Relaxed crystal structures

EuTaN2 (Fd-3m), relaxed in r2SCAN:
{"group": "Fd-3m", "origin": 2, "cell": {"a": 9.34}, "sites": [["Eu", "16c", 0, 0, 0], ["Ta", "16d", 0.5, 0.5, 0.5], ["N", "32e", 0.2653, 0.2653, 0.2653]]}

EuNbN2 (Fd-3m), relaxed in r2SCAN:
{"group": "Fd-3m", "origin": 2, "cell": {"a": 9.36}, "sites": [["Eu", "16c", 0, 0, 0], ["Nb", "16d", 0.5, 0.5, 0.5], ["N", "32e", 0.2639, 0.2639, 0.2639]]}

EuZrN2 (Fd-3m), relaxed in r2SCAN:
{"group": "Fd-3m", "origin": 2, "cell": {"a": 9.618}, "sites": [["Eu", "16c", 0, 0, 0], ["Zr", "16d", 0.5, 0.5, 0.5], ["N", "32e", 0.2621, 0.2621, 0.2621]]}

EuTiN2 (Fd-3m), relaxed in r2SCAN:
{"group": "Fd-3m", "origin": 2, "cell": {"a": 9.231}, "sites": [["Eu", "16c", 0, 0, 0], ["Ti", "16d", 0.5, 0.5, 0.5], ["N", "32e", 0.2652, 0.2652, 0.2652]]}
